Relaxed structures: R-3m Ti8C5(0001) on Cmcm SrSn(010)

3 cells of Ti8C5(0001) on 4 of SrSn(010), with [01-10] along [100]; the film is strained by −1.9% and −4.3% in the plane and +1.7% along its normal. The learned potential PET-MAD placed the film on the substrate, for up to three pairs of terminations. DFT then relaxed up to 6 Å on each side of the interface, with the rest of the substrate held and the rest of the film rigid, and the same atoms of each slab alone.

The interface (45 C, 16 Sn, 16 Sr and 72 Ti atoms), relaxed in r2SCAN+rVV10:
149
Lattice="0 10.1416 0 -8.9991 -5.0708 0 0 0 38.4" pbc="T T F"
Sr -7.873 -2.531 6.67
Sr -7.873 2.539 6.67
Sr -3.373 2.539 6.67
Sr -3.373 7.61 6.67
Sn -5.625 0.001 7.18
Sn -1.125 0.001 7.18
Sn -5.625 5.072 7.18
Sn -1.125 5.072 7.18
Sn -7.873 0.001 9.137
Sn -3.374 0.001 9.137
Sn -7.873 5.072 9.137
Sn -3.374 5.072 9.137
Sr -5.625 -2.534 9.845
Sr -5.625 2.537 9.845
Sr -1.126 2.537 9.845
Sr -1.126 7.607 9.845
Sr -7.861 0.008 12.532
Sr -3.377 0.006 12.518
Sr -7.861 5.075 12.531
Sr -3.377 5.074 12.52
Sn -5.614 -2.53 13.242
Sn -5.613 2.54 13.233
Sn -1.122 2.55 13.269
Sn -1.127 7.621 13.276
Sr -5.612 -0.001 15.415
Sr -1.117 0.043 15.408
Sr -5.613 5.061 15.41
Sr -1.117 5.113 15.408
Sn -7.883 -2.508 15.674
Sn -7.888 2.561 15.672
Sn -3.339 2.565 15.667
Sn -3.352 7.63 15.658
Ti -8.6 -3.847 18.232
Ti -7.108 -1.292 18.239
Ti -4.115 -1.283 18.218
Ti -8.624 1.227 18.232
Ti -2.629 1.22 18.23
Ti -1.113 3.73 18.239
Ti -7.104 3.787 18.22
Ti -4.118 3.782 18.238
Ti -2.608 6.293 18.23
Ti -5.598 1.289 18.278
Ti -5.628 6.358 18.273
Ti -1.112 8.791 18.261
C -7.118 -2.979 19.41
C -8.615 -0.465 19.377
C -2.605 -0.467 19.38
C -5.618 -0.434 19.389
C -7.117 2.08 19.388
C -4.107 2.093 19.41
C -1.114 2.051 19.381
C -8.623 4.604 19.378
C -5.609 4.638 19.392
C -2.614 4.606 19.381
C -1.115 7.135 19.407
C -4.11 7.151 19.386
Ti -8.65 -2.142 20.611
Ti -5.578 -2.121 20.616
Ti -7.113 0.378 20.563
Ti -4.112 0.356 20.606
Ti -1.113 0.366 20.564
Ti -8.578 2.928 20.614
Ti -2.573 2.927 20.61
Ti -5.646 2.953 20.619
Ti -7.113 5.426 20.606
Ti -1.114 5.414 20.606
Ti -4.113 5.452 20.564
Ti -2.646 8.001 20.613
C -4.109 -1.301 21.916
C -7.116 3.771 21.916
C -1.112 3.766 21.917
Ti -7.112 -2.978 23.249
Ti -8.649 -0.454 23.215
Ti -5.581 -0.461 23.216
Ti -2.649 -0.454 23.215
Ti -7.105 2.121 23.23
Ti -4.113 2.093 23.249
Ti -1.105 2.121 23.23
Ti -8.581 4.609 23.216
Ti -5.649 4.617 23.215
Ti -2.581 4.609 23.216
Ti -4.105 7.191 23.23
Ti -1.113 7.163 23.249
C -8.611 -2.143 24.427
C -5.612 -2.142 24.426
C -7.113 0.393 24.427
C -4.111 0.392 24.428
C -1.113 0.393 24.427
C -8.612 2.928 24.426
C -5.612 2.927 24.427
C -2.612 2.928 24.426
C -7.111 5.463 24.428
C -4.113 5.464 24.427
C -1.112 5.463 24.428
C -2.612 7.998 24.427
Ti -8.571 -3.833 25.638
Ti -7.117 -1.334 25.623
Ti -4.112 -1.307 25.605
Ti -5.572 1.238 25.638
Ti -8.646 1.251 25.639
Ti -2.646 1.251 25.639
Ti -4.118 3.737 25.623
Ti -7.111 3.764 25.605
Ti -1.112 3.764 25.605
Ti -5.646 6.322 25.639
Ti -2.572 6.308 25.638
Ti -1.118 8.808 25.623
C -7.111 -2.974 26.937
C -4.111 2.097 26.937
C -1.111 7.167 26.937
Ti -8.579 -2.115 28.23
Ti -5.647 -2.117 28.23
Ti -7.113 0.44 28.238
Ti -1.113 0.44 28.238
Ti -8.647 2.954 28.23
Ti -5.579 2.955 28.23
Ti -2.647 2.954 28.23
Ti -4.113 5.511 28.238
Ti -2.58 8.026 28.23
Ti -4.111 0.461 28.252
Ti -7.11 5.531 28.252
Ti -1.111 5.531 28.252
C -8.601 -3.788 29.448
C -7.112 -1.272 29.433
C -5.602 1.283 29.448
C -4.113 3.799 29.433
C -2.602 6.353 29.448
C -1.113 8.869 29.433
C -4.112 -1.266 29.475
C -8.623 1.283 29.452
C -2.624 1.283 29.452
C -7.112 3.805 29.475
C -1.112 3.805 29.475
C -5.623 6.354 29.452
Ti -7.115 -2.949 30.619
Ti -8.548 -0.391 30.635
Ti -5.675 -0.391 30.634
Ti -2.549 -0.391 30.635
Ti -7.112 2.05 30.64
Ti -1.113 2.05 30.64
Ti -4.115 2.122 30.619
Ti -8.675 4.68 30.634
Ti -5.548 4.68 30.635
Ti -2.675 4.68 30.634
Ti -4.113 7.121 30.64
Ti -1.116 7.193 30.619
C -7.108 0.4 31.805
C -1.109 0.4 31.805
C -4.109 5.471 31.805

The strained slab of R-3m Ti8C5(0001) alone (45 C and 72 Ti atoms), relaxed in r2SCAN+rVV10:
117
Lattice="0 10.1416 0 -8.9991 -5.0708 0 0 0 26.88" pbc="T T F"
Ti -8.599 -3.795 6.679
Ti -7.113 -1.285 6.682
Ti -4.114 -1.268 6.657
Ti -8.629 1.276 6.681
Ti -5.599 1.276 6.679
Ti -2.629 1.276 6.681
Ti -7.113 3.803 6.657
Ti -4.113 3.786 6.682
Ti -1.114 3.803 6.657
Ti -5.629 6.347 6.681
Ti -2.6 6.347 6.679
Ti -1.114 8.857 6.682
C -7.114 -2.957 7.846
C -8.611 -0.424 7.81
C -5.617 -0.425 7.81
C -2.612 -0.424 7.81
C -7.115 2.101 7.807
C -4.115 2.113 7.846
C -1.115 2.101 7.807
C -8.617 4.646 7.81
C -5.612 4.646 7.81
C -2.618 4.646 7.81
C -4.115 7.172 7.807
C -1.115 7.184 7.846
Ti -8.65 -2.106 9.049
Ti -5.578 -2.108 9.049
Ti -7.112 0.41 9.003
Ti -4.115 0.388 9.04
Ti -1.113 0.41 9.003
Ti -8.578 2.963 9.049
Ti -5.651 2.964 9.049
Ti -2.578 2.963 9.049
Ti -7.115 5.458 9.04
Ti -4.113 5.481 9.003
Ti -1.115 5.458 9.04
Ti -2.651 8.035 9.049
C -4.114 -1.262 10.348
C -7.114 3.809 10.348
C -1.115 3.809 10.348
Ti -8.651 -0.413 11.647
Ti -5.583 -0.421 11.648
Ti -2.651 -0.413 11.647
Ti -8.582 4.65 11.648
Ti -2.583 4.65 11.648
Ti -5.651 4.658 11.647
Ti -7.114 -2.938 11.681
Ti -4.114 2.133 11.681
Ti -7.107 2.161 11.662
Ti -1.107 2.161 11.662
Ti -4.107 7.232 11.662
Ti -1.115 7.204 11.681
C -8.613 -2.103 12.86
C -5.614 -2.102 12.858
C -7.114 0.434 12.859
C -4.113 0.433 12.86
C -1.115 0.434 12.859
C -8.614 2.969 12.858
C -5.614 2.968 12.86
C -2.614 2.969 12.858
C -7.113 5.504 12.86
C -4.115 5.505 12.859
C -1.114 5.503 12.86
C -2.614 8.039 12.86
Ti -4.114 -1.266 14.037
Ti -7.113 3.805 14.037
Ti -1.114 3.805 14.037
Ti -8.573 -3.793 14.07
Ti -7.119 -1.293 14.055
Ti -8.648 1.291 14.071
Ti -5.574 1.278 14.07
Ti -2.648 1.291 14.071
Ti -4.12 3.778 14.055
Ti -2.574 6.349 14.07
Ti -5.648 6.362 14.071
Ti -1.12 8.849 14.055
C -7.113 -2.934 15.369
C -4.113 2.137 15.369
C -1.113 7.208 15.369
Ti -8.581 -2.075 16.662
Ti -5.649 -2.076 16.662
Ti -7.115 0.48 16.67
Ti -4.113 0.501 16.684
Ti -1.115 0.48 16.67
Ti -8.649 2.995 16.662
Ti -5.581 2.996 16.662
Ti -2.649 2.995 16.662
Ti -7.112 5.572 16.684
Ti -4.115 5.551 16.67
Ti -1.113 5.572 16.684
Ti -2.582 8.067 16.662
C -8.603 -3.748 17.88
C -7.114 -1.232 17.866
C -4.114 -1.226 17.907
C -8.625 1.324 17.884
C -5.604 1.323 17.88
C -2.626 1.324 17.884
C -7.113 3.845 17.907
C -4.115 3.839 17.866
C -1.114 3.845 17.907
C -5.625 6.395 17.884
C -2.604 6.394 17.88
C -1.115 8.91 17.866
Ti -7.117 -2.908 19.051
Ti -8.55 -0.35 19.067
Ti -5.677 -0.351 19.066
Ti -2.551 -0.35 19.067
Ti -7.114 2.091 19.072
Ti -1.115 2.091 19.072
Ti -4.117 2.162 19.051
Ti -8.677 4.72 19.066
Ti -5.55 4.721 19.067
Ti -2.677 4.72 19.066
Ti -4.115 7.161 19.072
Ti -1.118 7.233 19.051
C -7.11 0.441 20.237
C -1.111 0.441 20.237
C -4.11 5.511 20.237

The interface (45 C, 16 Sn, 16 Sr and 72 Ti atoms), relaxed in r2SCAN+rVV10:
149
Lattice="0 10.1416 0 -8.9991 -5.0708 0 0 0 38.4" pbc="T T F"
Sr -7.873 -2.531 7.085
Sr -7.873 2.539 7.085
Sr -3.373 2.539 7.085
Sr -3.373 7.61 7.085
Sn -5.625 0.001 7.596
Sn -1.125 0.001 7.596
Sn -5.625 5.072 7.596
Sn -1.125 5.072 7.596
Sn -7.873 0.001 9.552
Sn -3.374 0.001 9.552
Sn -7.873 5.072 9.552
Sn -3.374 5.072 9.552
Sr -5.625 -2.534 10.26
Sr -5.625 2.537 10.26
Sr -1.126 2.537 10.26
Sr -1.126 7.607 10.26
Sr -3.373 -0.18 12.88
Sr -3.367 5.268 12.865
Sr -7.867 0.044 13.043
Sr -7.859 5.075 13.025
Sn -5.707 -2.549 13.634
Sn -1.068 7.604 13.591
Sn -5.134 2.555 13.74
Sn -1.575 2.555 13.747
Sn -3.368 7.624 15.549
Sr -5.583 -0.158 16.012
Sr -1.113 -0.18 16.007
Sr -5.5 5.092 16.063
Sr -1.205 5.117 16.058
Sn -8.032 -2.769 16.444
Sn -3.341 2.416 16.399
Sn -7.657 2.298 16.467
C -3.344 4.287 17.573
C -6.305 -2.176 17.68
C -0.397 7.957 17.684
Ti -3.346 6.136 18.927
Ti -4.886 -1.402 18.956
Ti -7.798 -1.326 18.985
Ti -3.349 1.123 19.006
Ti -6.324 1.206 19.032
Ti -0.371 1.209 19.027
Ti -7.897 3.742 18.986
Ti -4.834 3.757 19.009
Ti -1.86 3.76 19.009
Ti -6.385 6.311 19.011
Ti -0.31 6.307 19.015
Ti -1.808 8.739 18.964
C -4.847 7.084 20.148
C -7.855 -3.019 20.182
C -6.333 -0.509 20.179
C -3.348 -0.515 20.167
C -7.841 2.05 20.184
C -4.825 2.026 20.152
C -1.872 2.025 20.15
C -6.362 4.577 20.189
C -0.335 4.576 20.195
C -1.845 7.086 20.157
C -0.364 9.635 20.178
C -3.348 4.551 20.256
Ti -3.351 7.897 21.337
Ti -6.341 -2.197 21.373
Ti -4.878 0.337 21.393
Ti -1.817 0.338 21.393
Ti -7.802 0.353 21.395
Ti -3.349 2.848 21.355
Ti -6.341 2.857 21.385
Ti -0.36 2.857 21.384
Ti -7.892 5.429 21.392
Ti -4.824 5.427 21.394
Ti -1.873 5.426 21.398
Ti -0.349 7.944 21.376
C -6.342 1.196 22.693
C -0.35 1.196 22.692
C -3.347 6.268 22.691
Ti -7.882 -3.028 23.994
Ti -6.338 -0.454 24.009
Ti -3.346 -0.482 24.029
Ti -7.814 2.035 23.995
Ti -4.883 2.043 23.994
Ti -1.815 2.035 23.995
Ti -6.346 4.589 24.029
Ti -3.338 4.617 24.009
Ti -0.346 4.589 24.029
Ti -4.814 7.106 23.995
Ti -1.883 7.113 23.994
Ti -0.339 9.688 24.009
C -6.346 -2.181 25.207
C -7.845 0.354 25.205
C -4.845 0.353 25.207
C -1.846 0.354 25.205
C -6.345 2.888 25.207
C -3.346 2.89 25.207
C -0.345 2.888 25.207
C -7.845 5.424 25.207
C -4.845 5.425 25.205
C -1.845 5.424 25.207
C -3.345 7.959 25.207
C -0.347 7.96 25.207
Ti -7.879 -1.324 26.418
Ti -4.805 -1.337 26.418
Ti -6.345 1.19 26.384
Ti -3.351 1.163 26.403
Ti -0.345 1.19 26.384
Ti -7.805 3.734 26.418
Ti -4.879 3.747 26.418
Ti -1.805 3.734 26.418
Ti -6.351 6.234 26.403
Ti -0.352 6.233 26.403
Ti -3.345 6.26 26.384
Ti -1.88 8.818 26.418
C -3.345 -0.475 27.709
C -6.344 4.596 27.709
C -0.345 4.596 27.709
Ti -7.892 0.38 29.005
Ti -4.801 0.381 29.005
Ti -1.892 0.38 29.005
Ti -6.344 2.97 29.027
Ti -0.345 2.97 29.027
Ti -7.8 5.452 29.005
Ti -4.892 5.451 29.005
Ti -1.801 5.452 29.005
Ti -3.344 8.04 29.027
Ti -6.346 -2.133 29.067
Ti -3.346 2.938 29.067
Ti -0.346 8.008 29.067
C -7.845 -1.298 30.244
C -4.847 -1.298 30.243
C -6.346 1.228 30.218
C -3.347 1.24 30.242
C -0.347 1.228 30.218
C -7.847 3.773 30.243
C -4.845 3.773 30.244
C -1.847 3.773 30.243
C -6.346 6.311 30.242
C -3.346 6.299 30.218
C -0.347 6.311 30.242
C -1.845 8.843 30.244
Ti -7.86 -3.004 31.385
Ti -3.346 -0.458 31.422
Ti -6.346 -0.446 31.385
Ti -7.834 2.067 31.385
Ti -4.86 2.067 31.385
Ti -1.835 2.067 31.385
Ti -6.346 4.612 31.422
Ti -3.347 4.625 31.385
Ti -0.347 4.612 31.422
Ti -4.834 7.138 31.385
Ti -1.861 7.138 31.385
Ti -0.347 9.695 31.385

The strained slab of R-3m Ti8C5(0001) alone (45 C and 72 Ti atoms), relaxed in r2SCAN+rVV10:
117
Lattice="0 10.1416 0 -8.9991 -5.0708 0 0 0 26.88" pbc="T T F"
C -6.347 -2.162 6.661
C -3.347 2.908 6.661
C -0.347 7.979 6.661
Ti -7.795 -1.358 7.791
Ti -4.899 -1.358 7.79
Ti -6.347 1.194 7.792
Ti -0.348 1.194 7.792
Ti -3.346 1.251 7.787
Ti -7.898 3.713 7.79
Ti -4.795 3.713 7.791
Ti -1.899 3.713 7.79
Ti -6.346 6.321 7.787
Ti -3.348 6.265 7.792
Ti -0.346 6.321 7.787
Ti -1.795 8.784 7.791
C -7.853 -3.033 8.99
C -6.347 -0.49 8.999
C -3.348 -0.492 8.982
C -7.842 2.038 8.99
C -4.854 2.037 8.99
C -1.842 2.038 8.99
C -6.348 4.579 8.982
C -3.347 4.581 8.999
C -0.349 4.579 8.982
C -4.842 7.109 8.99
C -1.854 7.108 8.99
C -0.348 9.652 8.999
Ti -6.348 -2.196 10.206
Ti -7.819 0.357 10.197
Ti -4.877 0.358 10.198
Ti -1.82 0.357 10.197
Ti -6.349 2.865 10.187
Ti -3.349 2.875 10.206
Ti -0.35 2.865 10.187
Ti -7.877 5.429 10.198
Ti -4.819 5.428 10.197
Ti -1.878 5.429 10.198
Ti -3.349 7.936 10.187
Ti -0.349 7.945 10.206
C -6.347 1.205 11.504
C -0.348 1.205 11.504
C -3.347 6.276 11.504
Ti -7.885 -3.016 12.809
Ti -3.348 -0.47 12.843
Ti -6.341 -0.442 12.824
Ti -7.816 2.047 12.81
Ti -1.817 2.047 12.81
Ti -4.885 2.055 12.809
Ti -6.348 4.601 12.843
Ti -3.341 4.629 12.824
Ti -0.349 4.601 12.843
Ti -4.817 7.118 12.81
Ti -1.885 7.125 12.809
Ti -0.341 9.7 12.824
C -6.349 -2.169 14.021
C -7.848 0.366 14.02
C -4.848 0.365 14.021
C -1.848 0.366 14.02
C -6.347 2.901 14.021
C -3.349 2.902 14.021
C -0.348 2.901 14.021
C -7.847 5.436 14.021
C -4.848 5.437 14.02
C -1.848 5.436 14.021
C -3.347 7.971 14.021
C -0.349 7.973 14.021
Ti -7.882 -1.311 15.232
Ti -4.808 -1.325 15.232
Ti -6.347 1.202 15.199
Ti -3.354 1.175 15.217
Ti -0.348 1.202 15.199
Ti -7.807 3.746 15.232
Ti -1.808 3.746 15.232
Ti -4.882 3.759 15.232
Ti -6.353 6.246 15.217
Ti -0.354 6.246 15.217
Ti -3.348 6.273 15.199
Ti -1.882 8.83 15.232
C -3.347 -0.463 16.524
C -6.347 4.608 16.524
C -0.347 4.608 16.524
Ti -7.894 0.392 17.82
Ti -4.803 0.393 17.82
Ti -1.895 0.392 17.82
Ti -6.346 2.982 17.841
Ti -0.347 2.982 17.841
Ti -7.803 5.464 17.82
Ti -4.894 5.463 17.82
Ti -1.803 5.464 17.82
Ti -3.347 8.053 17.841
Ti -6.348 -2.121 17.881
Ti -3.348 2.95 17.881
Ti -0.349 8.021 17.881
C -6.349 1.24 19.032
C -0.349 1.24 19.032
C -3.349 6.311 19.032
C -7.847 -1.286 19.059
C -4.849 -1.286 19.058
C -3.349 1.252 19.057
C -7.849 3.785 19.058
C -4.847 3.785 19.059
C -1.85 3.785 19.058
C -6.349 6.323 19.057
C -0.349 6.323 19.057
C -1.848 8.856 19.059
Ti -7.862 -2.992 20.2
Ti -6.349 -0.434 20.2
Ti -3.349 -0.446 20.237
Ti -7.837 2.08 20.2
Ti -4.863 2.079 20.2
Ti -1.837 2.08 20.2
Ti -6.349 4.625 20.237
Ti -3.349 4.637 20.2
Ti -0.349 4.625 20.237
Ti -4.837 7.15 20.2
Ti -1.863 7.15 20.2
Ti -0.349 9.707 20.2
